Relaxed structures from a DFT study of interstitial H near the interface of Al2O3 on GaN(0001)

They can include metastable forms and reference structures, such as a clean host or a free molecule. Learned potentials proposed many of the starting structures, and made any amorphous part.

A periodic cell (Al52Ga75H5N75O79, charge -1), relaxed in r2SCAN:
286
Lattice="11.4785 0 0 -0.4415 11.47 0 -0.3313 -0.3754 23.6772" pbc="T T T"
H 7.513 5.85 -0.002
N 0.782 10.096 0.033
N 8.783 2.388 0.09
N 2.558 4.006 0.084
N 11.025 4.741 0.114
N 6.524 0.228 0.231
N 0.35 1.675 0.192
N 4.638 6.32 0.193
N 6.9 8.635 0.171
N 3.875 9.394 0.203
N 1.62 7.077 0.255
N 10.016 7.821 0.279
N 9.159 10.855 0.288
Ga 7.393 3.67 0.637
Ga 5.146 1.526 0.673
Ga 2.16 2.207 0.706
Ga 8.308 0.702 0.849
Ga 10.488 2.988 0.767
Ga 4.332 4.51 0.776
Ga 1.257 5.239 0.807
Ga 9.653 5.97 0.778
Ga 3.395 7.617 0.833
Ga 0.297 8.375 0.834
Ga 5.629 9.903 0.84
Ga 2.521 10.654 0.751
Ga 10.956 11.336 0.803
Ga 8.641 9.058 0.899
Ga 6.384 6.899 0.957
N 7.384 3.758 2.645
N 5.161 1.484 2.666
N 2.093 2.222 2.678
N 10.487 2.983 2.721
N 4.284 4.525 2.739
N 9.583 6.026 2.729
N 2.511 10.651 2.718
N 10.932 11.391 2.746
N 8.27 0.71 2.781
N 1.207 5.28 2.752
N 3.378 7.601 2.774
N 0.31 8.354 2.771
N 8.686 9.109 2.826
N 5.609 9.911 2.78
N 6.425 6.887 2.906
Ga 3.414 0.962 3.349
Ga 5.627 3.254 3.332
Ga 7.784 5.551 3.318
Ga 6.483 0.231 3.377
Ga 0.337 1.712 3.362
Ga 8.708 2.509 3.366
Ga 2.527 3.993 3.372
Ga 10.916 4.762 3.385
Ga 4.678 6.309 3.428
Ga 1.625 7.067 3.404
Ga 10.017 7.816 3.392
Ga 3.839 9.387 3.389
Ga 0.77 10.129 3.409
Ga 9.159 10.901 3.405
Ga 6.916 8.651 3.474
N 6.494 0.208 5.33
N 3.404 0.954 5.312
N 0.326 1.706 5.323
N 8.716 2.487 5.329
N 5.623 3.247 5.299
N 2.514 3.996 5.333
N 10.917 4.764 5.342
N 7.819 5.537 5.298
N 10.03 7.821 5.346
N 3.841 9.376 5.344
N 4.706 6.306 5.372
N 1.63 7.059 5.354
N 6.942 8.634 5.409
N 0.759 10.119 5.355
N 9.162 10.9 5.357
Ga 4.287 4.508 5.947
Ga 6.501 6.818 5.945
Ga 11.366 -0.069 5.996
Ga 8.265 0.7 5.971
Ga 5.166 1.473 5.955
Ga 2.08 2.214 5.979
Ga 10.485 2.977 5.978
Ga 7.386 3.762 5.95
Ga 1.197 5.275 5.992
Ga 9.577 6.035 5.962
Ga 3.392 7.591 5.978
Ga 0.311 8.334 5.993
Ga 8.727 9.114 5.997
Ga 5.602 9.904 5.989
Ga 2.518 10.648 5.982
N 8.268 0.681 7.93
N 5.154 1.464 7.906
N 2.074 2.208 7.943
N 10.497 2.962 7.942
N 7.391 3.751 7.909
N 4.294 4.516 7.891
N 9.583 6.03 7.919
N 6.519 6.827 7.901
N 3.398 7.589 7.924
N 0.322 8.321 7.949
N 8.747 9.103 7.947
N 5.605 9.903 7.936
N 2.508 10.64 7.933
N -0.1 -0.088 7.953
N 1.194 5.27 7.966
Ga 8.717 2.465 8.544
Ga 5.615 3.242 8.519
Ga 2.549 3.988 8.542
Ga 4.747 6.312 8.49
Ga 6.954 8.63 8.522
Ga 6.487 0.221 8.578
Ga 3.404 0.94 8.583
Ga 0.323 1.676 8.623
Ga 10.882 4.758 8.579
Ga 7.819 5.541 8.56
Ga 1.652 7.065 8.585
Ga 10.043 7.795 8.591
Ga 3.839 9.377 8.554
Ga 0.765 10.091 8.613
Ga 9.171 10.892 8.59
N 4.764 6.328 10.416
N 6.461 0.268 10.534
N 3.384 0.924 10.54
N 8.726 2.461 10.485
N 5.612 3.253 10.453
N 2.587 3.979 10.501
N 7.796 5.539 10.527
N 10.052 7.755 10.546
N 6.967 8.677 10.459
N 3.837 9.38 10.491
N 9.195 10.892 10.539
N 0.322 1.632 10.616
N 10.861 4.748 10.558
N 1.682 7.032 10.57
N 0.782 10.02 10.577
Ga 1.21 5.216 11.002
Ga 10.465 2.931 11.142
Ga 7.378 3.725 11.052
Ga 4.36 4.567 11.07
Ga 6.492 6.877 11.073
Ga 3.474 7.593 11.094
Ga 8.754 9.112 11.098
Ga 5.611 9.934 11.079
Ga 8.262 0.681 11.187
Ga 5.108 1.532 11.197
Ga 2.099 2.212 11.167
Ga 2.519 10.609 11.201
Ga 9.521 6.022 11.274
Ga 0.323 8.237 11.255
Ga -0.528 11.269 11.299
H 8.303 0.636 12.72
O 1.123 5.005 12.833
O 6.573 7.387 12.84
O 7.31 3.346 12.874
O 4.791 4.795 12.909
O 3.88 7.519 12.895
O 9.065 8.951 12.925
O 5.314 10.014 12.894
O 4.694 1.986 12.989
O 1.841 2.415 13
O 10.414 2.987 13.081
O 9.03 6.123 13.136
O -0.258 10.679 13.089
O 2.544 10.81 13.079
O 0.221 7.83 13.16
Al 8.133 7.659 13.664
Al 5.619 3.329 13.757
Al 0.556 3.549 13.781
Al 5.291 8.4 13.814
Al 8.742 2.886 13.875
Al 4.041 6.074 13.914
Al 0.852 6.358 13.93
Al 4.133 10.909 13.977
Al 10.567 9.17 14.071
Al 1.134 11.097 14.284
Al 2.958 2.352 14.405
O 8.684 1.319 14.75
O -0.262 5.216 14.829
O 2.441 6.192 14.751
Al 9.364 5.727 14.908
O 6.971 8.621 14.856
O 5.584 0.466 15.004
O 4.154 3.606 14.984
O 4.25 9.425 14.989
O 5.086 6.862 15.068
O 9.662 7.619 15.095
O 3.126 0.699 15.168
O 0.457 0.757 15.152
O 6.675 2.962 15.223
O 8.983 4.014 15.159
O 0.724 9.591 15.223
O 9.459 10.233 15.215
O 1.449 3.095 15.308
Al 10.182 0.487 15.352
Al 7.063 1.163 15.597
O 7.538 5.937 15.645
Al 7.978 9.63 15.943
Al 6.511 7.314 16.126
Al 7.482 4.21 16.275
Al 4.546 0.836 16.501
Al 2.447 6.493 16.496
Al 0.69 1.965 16.595
Al -0.122 5.076 16.633
O 7.284 11.083 16.566
Al 4.35 3.956 16.71
Al 4.09 9.161 16.68
O 10.373 1.439 16.809
O 2.617 8.21 16.844
O 9.751 5.817 16.926
O 0.763 6.532 16.88
Al 0.989 9.06 16.882
Al 9.634 7.602 17.016
O 7.984 8.257 17.076
O 6.191 1.431 17.215
O 3.854 2.355 17.274
O 5.939 4.51 17.346
O 3.242 5.208 17.392
O 5.351 8.059 17.351
O 10.776 8.896 17.426
O 0.068 3.545 17.457
O 4.012 10.758 17.469
O 8.551 3.795 17.74
Al 9.603 2.433 18.007
Al 7.182 0.353 18.09
O 1.549 1.356 18.074
O 1.572 9.833 18.461
Al 9.112 5.336 18.65
O 8.536 1.178 18.755
Al 3.353 2.312 18.97
O 9.712 7.197 18.98
Al 5.087 7.674 19.065
Al 10.288 9.287 19.111
Al 1.558 -0.036 19.184
Al 5.905 4.637 19.166
Al 0.364 3.458 19.348
O 2.183 3.664 19.31
O 8.697 10.101 19.328
O 5.938 10.787 19.266
O -0.602 10.995 19.3
O 10.78 4.959 19.353
Al 2.959 5.311 19.374
O 4.673 6.002 19.378
O 3.763 8.813 19.415
Al 4.121 10.649 19.375
O 10.64 2.165 19.453
O 1.706 6.631 19.456
O 3.42 0.596 19.595
O 7.57 5.184 19.638
Al 1.962 8.438 19.65
Al 9.904 0.486 19.671
O 4.851 3.264 19.661
Al -0.173 6.648 19.803
O 6.512 8.074 19.937
Al 7.14 9.66 19.87
O 0.129 8.476 20.063
O 1.598 -0.289 21.126
O 6.771 2.113 21.344
O 0.596 3.624 21.274
O 3.101 5.115 21.288
O 3.989 10.617 21.33
O 9.361 0.589 21.395
O 9.103 3.731 21.375
O 3.434 2.282 21.536
O 5.85 4.795 21.525
Al 7.702 5.04 21.496
O 10.761 6.269 21.526
O 2.047 8.649 21.469
Al 5.274 2.961 21.558
O 7.27 9.727 21.634
Al 3.176 0.458 21.678
O 8.002 6.879 21.727
O 4.824 7.643 21.74
O 10.039 9.229 21.724
Al 0.482 9.587 21.765
Al 8.402 2.103 21.874
Al 2.276 3.64 21.877
Al 10.65 4.461 21.915
Al 6.625 8.044 21.917
Al 4.505 5.898 22.027
Al 3.667 9.003 22.032
Al 9.615 7.488 22.128
Al 8.785 10.448 22.149
H -0.003 1.276 22.848
H 6.227 -0.19 22.887
H 1.305 6.726 22.912
N 7.907 4.781 23.405
N 3.089 0.527 23.649
N 5.267 2.901 23.639

A periodic cell (Al52Ga75H5N75O79, net moment 1 μB), relaxed in r2SCAN:
286
Lattice="11.4785 0 0 -0.4415 11.47 0 -0.3313 -0.3754 23.6772" pbc="T T T"
N 7.856 5.505 0.044
N 0.791 10.084 0.039
N 8.744 2.461 0.112
N 2.524 4.004 0.088
N 10.953 4.787 0.13
N 6.541 0.175 0.234
N 0.355 1.665 0.245
N 4.744 6.268 0.175
N 6.958 8.557 0.154
N 3.902 9.368 0.193
N 1.682 7.061 0.254
N 10.041 7.832 0.294
N 9.154 10.889 0.288
Ga 5.162 1.486 0.676
Ga 2.172 2.193 0.724
Ga 7.356 3.742 0.674
Ga 2.542 10.629 0.748
Ga 10.482 3.004 0.77
Ga 4.314 4.471 0.758
Ga 1.223 5.244 0.808
Ga 9.571 6.004 0.808
Ga 6.552 6.753 0.778
Ga 3.478 7.576 0.823
Ga 0.34 8.354 0.836
Ga 5.666 9.832 0.83
Ga 10.964 11.319 0.82
Ga 8.301 0.736 0.853
Ga 8.679 9.082 0.89
N 5.185 1.444 2.666
N 2.116 2.204 2.689
N 10.503 2.972 2.725
N 7.396 3.73 2.676
N 4.306 4.492 2.719
N 1.227 5.264 2.749
N 6.528 6.789 2.737
N 2.538 10.624 2.713
N 8.288 0.694 2.78
N 9.611 6.016 2.757
N 3.434 7.565 2.76
N 0.352 8.33 2.771
N 8.72 9.091 2.812
N 5.647 9.857 2.766
N 10.951 11.369 2.757
Ga 5.641 3.216 3.336
Ga 6.507 0.188 3.371
Ga 3.434 0.936 3.351
Ga 0.353 1.697 3.364
Ga 8.727 2.487 3.373
Ga 2.549 3.979 3.37
Ga 10.94 4.749 3.391
Ga 7.838 5.499 3.364
Ga 4.76 6.275 3.363
Ga 1.671 7.044 3.399
Ga 10.057 7.803 3.395
Ga 6.953 8.57 3.41
Ga 3.867 9.359 3.375
Ga 0.796 10.109 3.411
Ga 9.175 10.883 3.407
N 6.516 0.181 5.32
N 3.423 0.934 5.309
N 0.346 1.691 5.322
N 8.738 2.469 5.33
N 5.642 3.223 5.297
N 2.538 3.983 5.327
N 10.941 4.747 5.345
N 7.846 5.515 5.316
N 4.756 6.289 5.316
N 1.661 7.041 5.346
N 10.06 7.806 5.344
N 3.864 9.356 5.326
N 6.964 8.587 5.352
N 0.783 10.103 5.353
N 9.181 10.88 5.353
Ga 4.314 4.498 5.931
Ga 11.389 -0.086 5.997
Ga 8.286 0.681 5.967
Ga 5.185 1.447 5.953
Ga 2.102 2.199 5.978
Ga 10.507 2.961 5.983
Ga 7.405 3.736 5.956
Ga 1.222 5.259 5.993
Ga 9.608 6.022 5.969
Ga 6.528 6.794 5.954
Ga 3.429 7.566 5.955
Ga 0.342 8.318 5.993
Ga 8.743 9.09 5.979
Ga 5.632 9.869 5.963
Ga 2.543 10.627 5.98
N 8.289 0.668 7.919
N 5.172 1.45 7.899
N 2.093 2.198 7.939
N 10.515 2.949 7.944
N 7.411 3.737 7.906
N 4.311 4.51 7.874
N 9.604 6.019 7.919
N 6.538 6.812 7.898
N 3.423 7.572 7.904
N 0.344 8.31 7.945
N 8.762 9.089 7.928
N 5.629 9.881 7.909
N 2.53 10.627 7.928
N -0.077 -0.097 7.952
N 1.214 5.258 7.963
Ga 8.734 2.45 8.545
Ga 5.631 3.233 8.508
Ga 2.568 3.976 8.545
Ga 4.765 6.299 8.491
Ga 6.974 8.615 8.518
Ga 3.86 9.362 8.543
Ga 6.508 0.202 8.559
Ga 3.42 0.93 8.586
Ga 0.346 1.667 8.632
Ga 10.901 4.746 8.582
Ga 7.839 5.526 8.56
Ga 1.674 7.054 8.579
Ga 10.062 7.786 8.589
Ga 0.787 10.082 8.616
Ga 9.191 10.879 8.581
N 5.627 3.254 10.434
N 4.776 6.321 10.413
N 6.985 8.666 10.449
N 6.483 0.251 10.507
N 3.395 0.925 10.541
N 8.736 2.452 10.483
N 2.597 3.975 10.506
N 7.81 5.533 10.522
N 10.066 7.753 10.542
N 3.849 9.376 10.483
N 9.213 10.887 10.527
N 0.341 1.635 10.628
N 10.871 4.743 10.557
N 1.693 7.029 10.563
N 0.798 10.019 10.579
Ga 1.22 5.216 11.005
Ga 10.471 2.928 11.144
Ga 7.388 3.719 11.051
Ga 4.372 4.558 11.07
Ga 6.506 6.869 11.071
Ga 3.485 7.588 11.088
Ga 8.769 9.11 11.092
Ga 5.629 9.923 11.062
Ga 8.276 0.668 11.181
Ga 5.141 1.522 11.172
Ga 2.119 2.213 11.204
Ga 2.534 10.612 11.208
Ga 9.531 6.02 11.275
Ga 0.335 8.238 11.254
Ga -0.515 11.271 11.298
H 8.308 0.611 12.714
O 1.098 5.032 12.837
O 6.577 7.386 12.834
O 4.781 1.944 12.947
O 7.312 3.373 12.876
O 4.767 4.784 12.914
O 3.875 7.512 12.89
O 9.069 8.967 12.922
O 5.332 10 12.878
O 1.829 2.456 13.042
O 10.39 3.006 13.082
O 9.028 6.134 13.134
O -0.254 10.71 13.093
O 2.553 10.841 13.092
O 0.22 7.859 13.163
Al 5.598 3.316 13.743
Al 8.135 7.676 13.661
Al 0.505 3.592 13.79
Al 5.29 8.385 13.806
Al 8.722 2.907 13.885
Al 4.021 6.07 13.918
Al 0.832 6.383 13.936
Al 4.163 10.897 13.936
Al 10.564 9.205 14.069
Al 1.127 11.146 14.303
Al 2.841 2.406 14.519
O 8.645 1.335 14.751
O -0.295 5.24 14.827
O 2.42 6.205 14.76
Al 9.334 5.74 14.912
O 6.959 8.625 14.851
O 5.526 0.475 15.01
O 4.112 3.606 14.992
O 4.245 9.424 14.972
O 5.075 6.861 15.062
O 9.645 7.63 15.099
O 0.408 0.792 15.165
O 3.035 0.754 15.221
O 6.643 2.983 15.225
O 8.972 4.02 15.185
O 0.708 9.635 15.233
O 9.435 10.249 15.217
Al 10.137 0.506 15.365
O 1.356 3.151 15.357
Al 7.015 1.179 15.589
O 7.522 5.946 15.647
Al 7.951 9.645 15.942
Al 6.495 7.322 16.124
Al 7.454 4.226 16.287
Al 4.489 0.848 16.498
Al 2.413 6.502 16.508
Al 0.621 1.975 16.627
Al -0.169 5.072 16.631
O 7.242 11.097 16.557
Al 4.333 3.972 16.72
Al 4.064 9.166 16.662
O 10.321 1.441 16.841
O 2.579 8.226 16.847
O 0.739 6.502 16.905
Al 0.972 9.115 16.892
O 9.72 5.835 16.958
Al 9.617 7.62 17.015
O 7.964 8.274 17.079
O 6.138 1.447 17.206
O 3.807 2.377 17.281
O 5.322 8.063 17.348
O 5.912 4.532 17.361
O 3.223 5.225 17.41
O 10.764 8.911 17.434
O -0.024 3.556 17.499
O 3.968 10.762 17.46
O 8.495 3.828 17.774
Al 9.557 2.468 18.021
Al 7.136 0.375 18.077
O 1.495 1.392 18.11
O 1.55 9.866 18.479
O 8.486 1.199 18.748
Al 9.048 5.373 18.693
Al 3.304 2.331 18.973
O 9.691 7.239 19.004
Al 5.063 7.685 19.061
Al 10.255 9.299 19.118
Al 1.518 -0.013 19.208
Al 5.884 4.649 19.187
O 2.133 3.685 19.331
O 8.664 10.122 19.337
O 5.895 10.807 19.255
O -0.643 11.019 19.316
Al 0.307 3.485 19.367
O 10.699 4.972 19.431
Al 2.921 5.33 19.371
O 4.639 6.019 19.415
O 3.738 8.82 19.425
Al 4.08 10.662 19.36
O 10.561 2.204 19.504
O 1.668 6.65 19.462
O 3.385 0.614 19.603
Al 9.843 0.495 19.665
O 4.809 3.278 19.671
O 7.517 5.232 19.694
Al 1.935 8.454 19.653
Al -0.202 6.672 19.817
O 6.485 8.102 19.939
Al 7.099 9.696 19.868
O 0.108 8.509 20.082
O 1.57 -0.269 21.144
O 6.743 2.109 21.348
O 0.556 3.687 21.289
O 3.043 5.144 21.302
O 3.969 10.629 21.327
O 9.27 0.601 21.386
O 5.795 4.785 21.537
O 2.032 8.659 21.474
O 3.402 2.295 21.554
Al 5.244 2.95 21.556
O 8.934 3.904 21.57
Al 7.584 5.153 21.646
O 10.773 6.322 21.557
O 7.226 9.759 21.639
Al 3.158 0.466 21.68
O 8.011 6.933 21.728
O 4.819 7.649 21.748
O 10.015 9.263 21.74
Al 0.467 9.597 21.766
Al 8.364 2.152 21.897
H 10.623 2.287 21.903
Al 2.244 3.655 21.88
Al 10.594 4.524 21.926
Al 6.619 8.075 21.892
Al 4.47 5.905 21.991
Al 3.656 9.012 22.015
Al 9.621 7.528 22.145
Al 8.75 10.47 22.149
H 6.246 -0.229 22.889
H 0.013 1.253 22.9
H 1.347 6.712 22.911
N 3.094 0.513 23.656
N 5.26 2.869 23.652

A periodic cell (Al52Ga75H5N75O79, charge +1), relaxed in r2SCAN:
286
Lattice="11.4785 0 0 -0.4415 11.47 0 -0.3313 -0.3754 23.6772" pbc="T T T"
N 0.789 10.098 0.041
N 8.723 2.486 0.116
N 2.521 4.014 0.066
N 10.926 4.798 0.131
N 6.535 0.187 0.231
N 0.322 1.702 0.197
N 4.75 6.273 0.205
N 6.959 8.551 0.172
N 3.899 9.368 0.189
N 1.668 7.067 0.254
N 10.032 7.836 0.308
N 9.149 10.899 0.289
N 7.836 5.528 0.463
Ga 5.146 1.494 0.677
Ga 2.151 2.204 0.704
Ga 2.542 10.637 0.75
Ga 10.466 3.016 0.795
Ga 7.318 3.681 0.785
Ga 4.3 4.471 0.773
Ga 1.223 5.242 0.803
Ga 3.459 7.584 0.834
Ga 0.339 8.376 0.846
Ga 5.658 9.849 0.835
Ga 10.963 11.348 0.809
Ga 8.297 0.738 0.86
Ga 9.653 6.041 0.928
Ga 6.469 6.836 0.931
Ga 8.679 9.1 0.914
N 5.177 1.454 2.666
N 2.104 2.21 2.673
N 10.491 2.982 2.737
N 7.384 3.723 2.743
N 4.3 4.498 2.731
N 1.219 5.268 2.744
N 2.535 10.63 2.71
N 10.947 11.382 2.746
N 8.282 0.702 2.783
N 9.622 6.03 2.838
N 6.503 6.815 2.84
N 3.424 7.571 2.766
N 0.343 8.34 2.776
N 8.714 9.099 2.829
N 5.642 9.867 2.769
Ga 3.424 0.943 3.349
Ga 6.499 0.198 3.38
Ga 0.349 1.703 3.37
Ga 8.725 2.482 3.413
Ga 5.619 3.216 3.374
Ga 2.539 3.981 3.374
Ga 10.949 4.747 3.432
Ga 7.831 5.508 3.413
Ga 4.729 6.279 3.411
Ga 1.659 7.05 3.407
Ga 10.057 7.828 3.441
Ga 3.862 9.366 3.386
Ga 0.792 10.122 3.412
Ga 9.174 10.896 3.416
Ga 6.948 8.603 3.461
N 6.511 0.187 5.325
N 3.418 0.938 5.305
N 0.34 1.694 5.323
N 5.632 3.226 5.321
N 2.532 3.986 5.328
N 4.743 6.292 5.347
N 1.654 7.045 5.35
N 3.861 9.36 5.332
N 8.735 2.47 5.355
N 10.94 4.748 5.37
N 7.84 5.519 5.35
N 10.055 7.818 5.374
N 6.96 8.602 5.387
N 0.777 10.108 5.35
N 9.176 10.886 5.357
Ga 11.384 -0.083 6.001
Ga 8.279 0.681 5.986
Ga 5.177 1.447 5.966
Ga 2.097 2.201 5.981
Ga 10.505 2.961 6.001
Ga 7.397 3.737 5.981
Ga 4.303 4.499 5.952
Ga 1.222 5.263 6.007
Ga 9.606 6.027 5.992
Ga 6.52 6.802 5.977
Ga 3.419 7.574 5.972
Ga 0.341 8.326 6.007
Ga 8.74 9.103 6.008
Ga 5.623 9.881 5.985
Ga 2.537 10.632 5.982
N 8.283 0.666 7.933
N 5.168 1.447 7.906
N 2.09 2.196 7.937
N 7.405 3.736 7.924
N 4.31 4.509 7.887
N 9.601 6.02 7.934
N 6.534 6.817 7.914
N 3.419 7.575 7.912
N 8.758 9.093 7.948
N 5.624 9.887 7.926
N 2.524 10.625 7.925
N -0.084 -0.101 7.95
N 10.513 2.95 7.952
N 1.213 5.26 7.97
N 0.342 8.311 7.953
Ga 5.625 3.228 8.521
Ga 2.566 3.975 8.543
Ga 4.761 6.302 8.5
Ga 6.969 8.62 8.535
Ga 6.503 0.206 8.58
Ga 3.417 0.924 8.581
Ga 0.34 1.662 8.626
Ga 8.733 2.449 8.554
Ga 10.9 4.747 8.589
Ga 7.835 5.529 8.571
Ga 1.673 7.056 8.587
Ga 10.06 7.788 8.597
Ga 3.856 9.364 8.55
Ga 0.782 10.083 8.619
Ga 9.188 10.882 8.597
N 5.62 3.242 10.449
N 4.775 6.32 10.418
N 6.476 0.259 10.53
N 3.392 0.912 10.531
N 8.74 2.45 10.486
N 2.601 3.968 10.495
N 7.808 5.531 10.53
N 10.063 7.752 10.544
N 6.98 8.668 10.464
N 3.85 9.373 10.485
N 9.209 10.889 10.54
N 0.333 1.623 10.609
N 10.876 4.741 10.561
N 1.698 7.026 10.565
N 0.792 10.015 10.579
Ga 7.389 3.714 11.043
Ga 1.228 5.21 10.995
Ga 10.479 2.923 11.138
Ga 4.372 4.558 11.066
Ga 6.504 6.868 11.079
Ga 3.487 7.589 11.091
Ga 8.768 9.11 11.098
Ga 5.624 9.926 11.075
Ga 8.275 0.673 11.193
Ga 5.117 1.518 11.183
Ga 2.109 2.2 11.156
Ga 0.336 8.232 11.249
Ga 2.53 10.6 11.202
Ga 9.535 6.018 11.27
Ga -0.515 11.266 11.306
H 8.32 0.63 12.727
O 1.155 5.004 12.825
O 6.58 7.383 12.845
O 7.315 3.324 12.857
O 4.815 4.793 12.901
O 3.894 7.521 12.892
O 9.075 8.966 12.925
O 5.325 10.015 12.887
O 4.684 1.967 12.974
O 1.828 2.398 12.986
O 10.426 2.984 13.075
O 9.043 6.137 13.126
O 0.235 7.834 13.147
O -0.249 10.698 13.104
O 2.551 10.805 13.078
Al 5.619 3.311 13.726
Al 8.144 7.671 13.656
Al 0.566 3.553 13.765
Al 5.301 8.407 13.806
Al 8.751 2.877 13.856
Al 4.067 6.075 13.901
Al 0.883 6.368 13.905
Al 4.143 10.909 13.962
Al 10.577 9.181 14.067
Al 1.146 11.088 14.301
Al 2.958 2.325 14.366
O 2.465 6.191 14.742
O 8.7 1.327 14.766
O -0.238 5.229 14.806
O 6.974 8.631 14.849
O 4.133 3.584 14.94
Al 9.389 5.736 14.883
O 5.584 0.466 14.998
O 4.26 9.43 14.983
O 8.974 4.033 15.119
O 5.088 6.864 15.081
O 9.667 7.636 15.083
O 0.486 0.742 15.211
O 3.128 0.691 15.166
O 6.671 2.95 15.19
O 0.733 9.566 15.22
O 9.468 10.252 15.226
O 1.451 3.1 15.297
Al 10.205 0.504 15.37
Al 7.062 1.167 15.584
O 7.558 5.96 15.666
Al 7.976 9.652 15.925
Al 6.519 7.333 16.122
Al 7.463 4.218 16.203
Al 4.54 0.843 16.484
Al 2.482 6.526 16.474
Al 0.703 2.009 16.607
Al 4.267 3.946 16.647
Al -0.055 5.124 16.594
O 7.266 11.089 16.563
Al 4.114 9.185 16.672
O 10.39 1.506 16.814
O 0.779 6.63 16.822
O 9.802 5.835 16.885
O 2.658 8.225 16.871
Al 0.989 9.001 16.869
Al 9.633 7.632 16.981
O 7.989 8.289 17.073
O 6.172 1.45 17.206
O 5.868 4.503 17.223
O 3.817 2.356 17.26
O 3.185 5.194 17.397
O 5.369 8.082 17.364
O 10.767 8.918 17.425
O 0.144 3.629 17.48
O 4.011 10.771 17.479
O 8.528 3.809 17.687
Al 9.529 2.427 17.998
Al 7.139 0.346 18.075
O 1.548 1.423 18.144
Al 9.12 5.366 18.524
O 1.549 9.832 18.466
O 8.499 1.165 18.745
Al 3.252 2.298 18.93
Al 5.809 4.633 18.983
O 9.684 7.188 18.953
Al 5.082 7.688 19.064
Al 10.294 9.349 19.087
Al 1.551 -0.032 19.196
O 5.926 10.774 19.271
O -0.623 11.06 19.294
Al 0.312 3.492 19.355
O 2.145 3.679 19.402
O 10.686 4.962 19.414
Al 2.926 5.324 19.377
O 7.473 5.269 19.398
O 4.65 6.011 19.359
O 8.702 10.121 19.395
Al 4.107 10.653 19.377
O 10.545 2.234 19.472
O 1.654 6.632 19.459
O 3.754 8.811 19.451
O 3.406 0.6 19.611
O 4.812 3.308 19.649
Al 1.936 8.443 19.65
Al 9.867 0.524 19.693
Al -0.225 6.672 19.804
Al 7.132 9.659 19.877
O 6.514 8.061 19.964
O 0.089 8.504 20.072
O 1.583 -0.288 21.134
Al 7.622 5.169 21.124
O 6.723 2.096 21.302
O 0.514 3.657 21.312
O 3.105 5.135 21.31
O 3.981 10.62 21.339
O 9.31 0.651 21.424
Al 5.243 2.963 21.523
O 8.884 3.942 21.55
O 10.755 6.321 21.544
O 2.025 8.639 21.472
O 3.425 2.296 21.553
O 5.919 4.824 21.574
Al 3.168 0.463 21.675
O 7.256 9.721 21.653
Al 2.236 3.651 21.841
O 7.997 6.814 21.752
O 4.827 7.634 21.755
O 10.017 9.245 21.769
Al 0.47 9.59 21.773
Al 8.312 2.15 21.912
Al 10.584 4.541 21.927
Al 6.618 8.047 21.916
Al 4.519 5.894 22.028
Al 3.653 8.999 22.01
Al 8.765 10.48 22.147
Al 9.614 7.513 22.164
H 6.233 -0.223 22.887
H -0.034 1.307 22.853
H 1.342 6.727 22.91
H 7.47 5.273 23.147
N 3.084 0.521 23.65
N 5.264 2.886 23.654
